Relaxed surfaces of La4AlN3 (P4/nmm)

Miller indices refer to the conventional cell with roughly a = 3.8 Å, c = 23.9 Å. A slab's termination, or an adsorbate's site, needn't be the most stable one. Unless it was free, the lattice is the bulk crystal's, which may come from another functional.

A (001) slab with La12N10 beyond the crystal's formula (4 Al, 28 La and 22 N atoms), relaxed in r2SCAN:
54
Lattice="3.7631 0 0 0 7.5262 0 0 0 52.588" pbc="T T F"
La 2.822 3.022 7.816
La 2.822 6.387 7.816
N 0.941 4.705 7.924
N 2.822 2.829 10.099
N 2.822 6.581 10.099
La 0.941 0.941 10.447
La 0.941 4.704 10.46
N 0.941 0.941 12.829
N 0.941 4.704 13.019
La 2.822 2.831 13.098
La 2.822 6.577 13.098
N 2.822 2.81 15.583
N 2.822 6.598 15.583
La 0.941 0.941 15.682
La 0.941 4.704 15.663
N 0.941 0.941 18.306
La 2.822 2.828 18.272
La 2.822 6.581 18.272
N 0.941 4.704 18.35
La 0.941 0.941 20.83
N 2.822 2.817 20.81
La 0.941 4.704 20.845
N 2.822 6.591 20.81
Al 2.822 2.808 22.716
Al 2.822 6.6 22.717
La 0.941 0.943 24.685
La 0.941 4.702 24.672
La 2.822 2.824 27.916
La 2.822 6.583 27.903
Al 0.941 0.926 29.871
Al 0.941 4.718 29.872
La 2.822 2.822 31.743
N 0.941 0.935 31.778
N 0.941 4.709 31.778
La 2.822 6.585 31.758
N 2.822 2.822 34.238
La 0.941 0.945 34.316
La 0.941 4.698 34.316
N 2.822 6.585 34.282
La 2.822 2.822 36.925
La 2.822 6.585 36.906
N 0.941 0.928 37.005
N 0.941 4.716 37.005
La 0.941 0.949 39.49
La 0.941 4.695 39.49
N 2.822 2.822 39.569
N 2.822 6.585 39.759
La 2.822 2.822 42.128
La 2.822 6.585 42.141
N 0.941 0.945 42.489
N 0.941 4.697 42.489
N 2.822 2.821 44.664
La 0.941 1.139 44.772
La 0.941 4.504 44.772

A (001) slab with La8N6 beyond the crystal's formula (4 Al, 24 La and 18 N atoms), relaxed in r2SCAN:
46
Lattice="3.7631 0 0 0 7.5262 0 0 0 47.6741" pbc="T T F"
La 0.941 0.745 7.999
La 0.941 4.904 8.001
N 2.822 6.587 8.097
N 0.941 0.935 10.299
N 0.941 4.712 10.301
La 2.822 2.825 10.615
La 2.822 6.589 10.634
N 2.822 2.824 13.01
La 0.941 0.934 13.248
La 0.941 4.717 13.247
N 2.822 6.587 13.187
N 0.941 0.955 15.819
La 2.822 2.825 15.822
N 0.941 4.693 15.82
La 2.822 6.588 15.818
N 2.822 2.822 18.329
La 0.941 0.941 18.379
La 0.941 4.709 18.379
N 2.822 6.585 18.351
Al 2.822 2.824 20.244
Al 2.822 6.589 20.26
La 0.941 0.948 22.218
La 0.941 4.701 22.218
La 2.822 2.826 25.456
La 2.822 6.579 25.456
Al 0.941 0.938 27.414
Al 0.941 4.702 27.43
N 0.941 0.941 29.323
La 2.822 2.817 29.295
N 0.941 4.705 29.345
La 2.822 6.586 29.296
La 0.941 0.938 31.856
N 2.822 2.833 31.854
La 0.941 4.701 31.852
N 2.822 6.571 31.855
La 2.822 2.809 34.427
La 2.822 6.593 34.427
N 0.941 0.939 34.487
N 0.941 4.702 34.664
La 0.941 0.938 37.04
La 0.941 4.701 37.059
N 2.822 2.815 37.374
N 2.822 6.591 37.375
N 0.941 0.939 39.578
La 2.822 2.622 39.673
La 2.822 6.782 39.675

A (001) slab (2 Al, 8 La and 6 N atoms), relaxed in r2SCAN:
16
Lattice="3.7631 0 0 0 3.7631 0 0 0 36.3547" pbc="T T F"
La 2.822 2.822 7.841
Al 0.941 0.941 9.76
N 0.941 0.941 11.676
La 2.822 2.822 11.659
N 2.822 2.822 14.129
La 0.941 0.941 14.237
N 0.941 0.941 16.877
La 2.822 2.822 16.881
La 0.941 0.941 19.473
N 2.822 2.822 19.478
La 2.822 2.822 22.118
N 0.941 0.941 22.225
La 0.941 0.941 24.696
N 2.822 2.822 24.679
Al 2.822 2.822 26.595
La 0.941 0.941 28.514

A (001) slab with La4N2 beyond the crystal's formula (4 Al, 20 La and 14 N atoms), relaxed in r2SCAN:
38
Lattice="3.7631 0 0 0 7.5262 0 0 0 42.1745" pbc="T T F"
La 2.822 3.019 7.912
La 2.822 6.392 7.912
N 0.941 4.706 8.034
N 2.822 2.829 10.217
N 2.822 6.581 10.217
La 0.941 0.943 10.506
La 0.941 4.706 10.532
N 0.941 0.942 12.963
La 2.822 2.835 13.115
La 2.822 6.576 13.115
N 0.941 4.706 13.155
La 0.941 0.942 15.632
N 2.822 2.807 15.582
N 2.822 6.605 15.584
La 0.941 4.707 15.679
Al 2.822 2.775 17.503
Al 2.822 6.637 17.506
La 0.941 4.698 19.446
La 0.941 0.95 19.492
La 2.822 2.829 22.728
La 2.822 6.576 22.683
Al 0.941 0.889 24.668
Al 0.941 4.751 24.672
La 2.822 2.82 26.495
La 2.822 6.584 26.542
N 0.941 0.921 26.59
N 0.941 4.72 26.592
N 2.822 2.82 29.02
La 0.941 0.95 29.059
La 0.941 4.691 29.059
N 2.822 6.584 29.211
La 2.822 2.82 31.642
La 2.822 6.583 31.668
N 0.941 0.945 31.957
N 0.941 4.697 31.957
N 2.822 2.821 34.141
La 0.941 1.134 34.263
La 0.941 4.507 34.262
